Relaxed structures: Pm-3m NiAl(110) on P43212 ZnP2(001)

9 cells of NiAl(110) on 4 of ZnP2(001), with [1-1-2] along [110]; the film is strained by +1.8% and −4.0% in the plane and +0.4% along its normal. The learned potential PET-MAD placed the film on the substrate, for up to three pairs of terminations. DFT then relaxed up to 6 Å on each side of the interface, with the rest of the substrate held and the rest of the film rigid, and the same atoms of each slab alone.

The interface (54 Al, 54 Ni, 64 P and 32 Zn atoms), relaxed in r2SCAN+rVV10:
204
Lattice="5.0366 5.0366 0 -10.0732 10.0732 0 0 0 43.2" pbc="T T F"
P -1.407 6.048 7.232
P 3.63 6.048 7.232
P -6.443 11.085 7.232
P -1.406 11.085 7.232
Zn -3.005 4.403 7.639
Zn 2.032 4.403 7.639
Zn -8.041 9.44 7.639
Zn -3.005 9.44 7.639
P 0.034 0.035 8.627
P -5.003 5.072 8.627
P 0.034 5.072 8.627
P -2.405 7.429 8.581
P 2.632 7.429 8.581
P -5.003 10.109 8.627
P -7.441 12.465 8.581
P -2.405 12.465 8.581
P 0.971 1.59 9.825
P -4.066 6.626 9.825
P 0.971 6.626 9.825
P -4.066 11.663 9.825
Zn -0.698 3.268 9.971
Zn -5.735 8.305 9.971
Zn -0.698 8.305 9.971
Zn -5.735 13.341 9.971
Zn -3.293 5.718 11.824
Zn 1.743 5.718 11.824
Zn -8.33 10.755 11.824
Zn -3.293 10.755 11.824
P -1.606 4.037 11.978
P 3.431 4.037 11.978
P -6.642 9.074 11.978
P -1.606 9.074 11.978
P -0.042 4.94 13.172
P -2.477 7.459 13.207
P 2.56 7.459 13.207
P -5.078 9.977 13.172
P -0.042 9.977 13.172
P -7.513 12.495 13.207
P -2.477 12.495 13.207
P -5.078 15.014 13.172
P -0.913 1.519 14.401
P -5.949 6.556 14.401
P -0.913 6.556 14.401
P -5.949 11.592 14.401
Zn 0.775 3.2 14.555
Zn -4.262 8.236 14.555
Zn 0.775 8.236 14.555
Zn -4.262 13.273 14.555
Zn -1.837 5.811 16.416
Zn 3.2 5.811 16.416
Zn -6.873 10.848 16.416
Zn -1.837 10.848 16.416
P -3.518 4.124 16.57
P 1.519 4.124 16.57
P -8.554 9.161 16.57
P -3.518 9.161 16.57
P 2.422 2.56 17.764
P -0.096 4.995 17.798
P 4.94 4.995 17.798
P -2.615 7.597 17.764
P 2.422 7.597 17.764
P -5.133 10.032 17.798
P -0.096 10.032 17.798
P -2.615 12.633 17.764
P -0.997 3.429 19.002
P -6.038 8.465 18.997
P -0.989 8.463 18.991
P -6.05 13.507 19.009
Zn 0.683 1.753 19.136
Zn -4.362 6.777 19.131
Zn -4.364 11.827 19.127
Zn 0.686 6.777 19.152
Zn -1.74 4.31 21.035
Zn 3.219 4.323 21.031
Zn -6.824 9.382 20.986
Zn -1.725 9.38 21
P -3.458 5.973 21.112
P -3.437 11.049 21.11
P 1.536 6.035 21.206
P -8.452 11.109 21.151
P -2.626 7.639 22.28
P -10.013 10.115 22.272
P -5.035 10.161 22.285
P -2.516 2.552 22.422
P -4.965 5.071 22.399
P -0.008 5.123 22.435
P -2.586 12.648 22.358
P 2.477 2.595 22.483
P -4.27 8.445 23.441
P -4.015 13.722 23.633
Zn -0.764 1.629 23.698
P 0.837 3.459 23.699
P 1.184 8.715 23.743
Zn -6.019 6.675 23.789
Zn -1.071 6.795 23.76
Zn -5.753 11.779 23.794
Al -7.746 9.493 25.635
Ni -2.856 4.338 25.69
Al -3.787 8.952 25.712
Ni -4.98 13.322 25.677
Ni 1.214 3.886 25.828
Al 3.423 5.017 25.775
Al -4.393 6.121 25.84
Al -0.058 8.279 25.807
Al -3.287 11.674 25.796
Al -7.274 12.216 25.824
Al -1.112 2.746 25.935
Al -0.522 5.503 25.883
Ni 0.569 1.077 25.954
Ni 1.71 6.642 25.993
Ni -2.19 7.17 25.954
Ni -6.122 7.763 25.998
Ni -1.559 10.132 25.953
Ni -5.548 10.588 25.96
Ni 3.109 3.582 27.792
Ni -4.117 7.529 27.818
Al -1.915 8.632 27.848
Ni 0.316 9.722 27.835
Ni -3.598 10.313 27.844
Al -5.278 11.999 27.846
Ni -3.043 13.11 27.792
Al -4.728 14.75 27.817
Al 0.881 2.468 27.878
Ni -0.786 4.144 27.877
Al 1.442 5.25 27.886
Al -2.494 5.779 27.852
Al -6.382 6.398 27.931
Ni 3.676 6.368 27.93
Ni -0.248 6.924 27.911
Al 1.989 8.06 27.868
Al -5.829 9.186 27.872
Ni -7.539 10.84 27.859
Ni 0.607 1.056 29.884
Al -1.088 2.74 29.907
Ni 1.151 3.855 29.933
Ni -2.774 4.422 29.881
Al 3.393 4.964 29.896
Al -0.533 5.532 29.908
Al -4.439 6.103 29.881
Ni 1.706 6.649 29.892
Ni -2.212 7.22 29.88
Ni -6.112 7.789 29.917
Al 0.036 8.343 29.896
Al -3.878 8.903 29.888
Al -7.804 9.448 29.879
Ni -1.646 10.017 29.897
Ni -5.551 10.585 29.894
Al -3.32 11.708 29.882
Al -7.236 12.258 29.876
Ni -5.003 13.371 29.86
Al 0.873 2.461 31.928
Ni 3.112 3.581 31.936
Ni -0.806 4.141 31.936
Al 1.432 5.259 31.928
Al -2.485 5.819 31.928
Ni 3.671 6.38 31.936
Ni -0.246 6.939 31.936
Ni -4.164 7.499 31.936
Al 1.992 8.057 31.928
Al -1.926 8.617 31.928
Al -5.843 9.177 31.928
Ni 0.313 9.737 31.936
Ni -3.604 10.297 31.936
Ni -7.521 10.857 31.936
Al -1.366 11.415 31.928
Al -5.283 11.975 31.928
Ni -3.044 13.095 31.936
Al -4.724 14.773 31.928
Ni 0.593 1.062 33.913
Ni 1.153 3.86 33.913
Ni -2.764 4.42 33.913
Ni 1.713 6.658 33.913
Ni -2.205 7.218 33.913
Ni -6.122 7.777 33.913
Ni -1.645 10.016 33.913
Ni -5.562 10.575 33.913
Ni -5.003 13.374 33.913
Al -1.085 2.74 33.963
Al 3.392 4.979 33.963
Al -0.526 5.539 33.963
Al -4.443 6.098 33.963
Al 0.034 8.337 33.963
Al -3.884 8.896 33.963
Al -7.801 9.456 33.963
Al -3.324 11.694 33.963
Al -7.241 12.254 33.963
Ni 3.114 3.58 35.889
Ni -0.803 4.14 35.889
Ni 3.674 6.379 35.889
Ni -0.243 6.938 35.889
Ni -4.161 7.498 35.889
Ni 0.316 9.736 35.889
Ni -3.601 10.296 35.889
Ni -7.519 10.856 35.889
Ni -3.042 13.094 35.889
Al 0.876 2.461 36.052
Al 1.436 5.259 36.052
Al -2.482 5.819 36.052
Al 1.995 8.057 36.052
Al -1.922 8.617 36.052
Al -5.84 9.176 36.052
Al -1.362 11.415 36.052
Al -5.28 11.974 36.052
Al -4.72 14.773 36.052

The strained slab of Pm-3m NiAl(110) alone (54 Al and 54 Ni atoms), relaxed in r2SCAN+rVV10:
108
Lattice="5.0366 5.0366 0 -10.0732 10.0732 0 0 0 24" pbc="T T F"
Al -1.097 2.731 6.804
Al 3.38 4.969 6.804
Al -0.537 5.529 6.804
Al -4.454 6.089 6.804
Al 0.023 8.327 6.804
Al -3.895 8.887 6.804
Al -7.812 9.446 6.804
Al -3.335 11.685 6.804
Al -7.253 12.245 6.804
Ni 0.582 1.052 7.031
Ni 1.142 3.85 7.031
Ni -2.776 4.41 7.031
Ni 1.702 6.648 7.031
Ni -2.216 7.208 7.031
Ni -6.133 7.768 7.031
Ni -1.656 10.006 7.031
Ni -5.574 10.566 7.031
Ni -5.014 13.364 7.031
Al 0.862 2.451 8.935
Al 1.422 5.249 8.935
Al -2.496 5.809 8.935
Al 1.981 8.047 8.935
Al -1.936 8.607 8.935
Al -5.853 9.166 8.935
Al -1.376 11.405 8.935
Al -5.294 11.965 8.935
Al -4.734 14.763 8.935
Ni 3.101 3.57 8.954
Ni -0.817 4.13 8.954
Ni 3.66 6.368 8.954
Ni -0.257 6.928 8.954
Ni -4.175 7.488 8.954
Ni 0.302 9.726 8.954
Ni -3.615 10.286 8.954
Ni -7.532 10.845 8.954
Ni -3.055 13.084 8.954
Ni 0.582 1.052 10.959
Al -1.097 2.731 10.973
Ni 1.142 3.85 10.959
Ni -2.776 4.41 10.959
Al 3.38 4.969 10.973
Al -0.537 5.529 10.973
Al -4.454 6.089 10.973
Ni 1.701 6.648 10.959
Ni -2.216 7.208 10.959
Ni -6.133 7.767 10.959
Al 0.023 8.327 10.973
Al -3.895 8.887 10.973
Al -7.812 9.446 10.973
Ni -1.656 10.006 10.959
Ni -5.574 10.566 10.959
Al -3.335 11.685 10.973
Al -7.253 12.245 10.973
Ni -5.014 13.364 10.959
Al 0.862 2.45 13.006
Ni 3.101 3.571 13.013
Ni -0.817 4.13 13.013
Al 1.422 5.249 13.006
Al -2.496 5.808 13.006
Ni 3.66 6.369 13.013
Ni -0.257 6.928 13.013
Ni -4.174 7.488 13.013
Al 1.981 8.047 13.006
Al -1.936 8.606 13.006
Al -5.854 9.166 13.006
Ni 0.303 9.726 13.013
Ni -3.615 10.286 13.013
Ni -7.532 10.846 13.013
Al -1.377 11.405 13.006
Al -5.294 11.964 13.006
Ni -3.055 13.084 13.013
Al -4.734 14.762 13.006
Ni 0.583 1.051 14.99
Al -1.096 2.73 15.041
Ni 1.142 3.849 14.99
Ni -2.775 4.409 14.99
Al 3.381 4.968 15.041
Al -0.537 5.528 15.041
Al -4.454 6.087 15.041
Ni 1.702 6.647 14.99
Ni -2.215 7.207 14.99
Ni -6.133 7.767 14.99
Al 0.023 8.326 15.041
Al -3.894 8.886 15.041
Al -7.812 9.445 15.041
Ni -1.656 10.005 14.99
Ni -5.573 10.565 14.99
Al -3.335 11.684 15.041
Al -7.252 12.243 15.041
Ni -5.014 13.363 14.99
Ni 3.104 3.57 16.967
Ni -0.814 4.129 16.967
Ni 3.663 6.368 16.967
Ni -0.254 6.927 16.967
Ni -4.171 7.487 16.967
Ni 0.306 9.726 16.967
Ni -3.612 10.285 16.967
Ni -7.529 10.845 16.967
Ni -3.052 13.083 16.967
Al 0.865 2.45 17.13
Al 1.425 5.248 17.13
Al -2.492 5.808 17.13
Al 1.985 8.046 17.13
Al -1.933 8.606 17.13
Al -5.85 9.165 17.13
Al -1.373 11.404 17.13
Al -5.291 11.963 17.13
Al -4.731 14.762 17.13
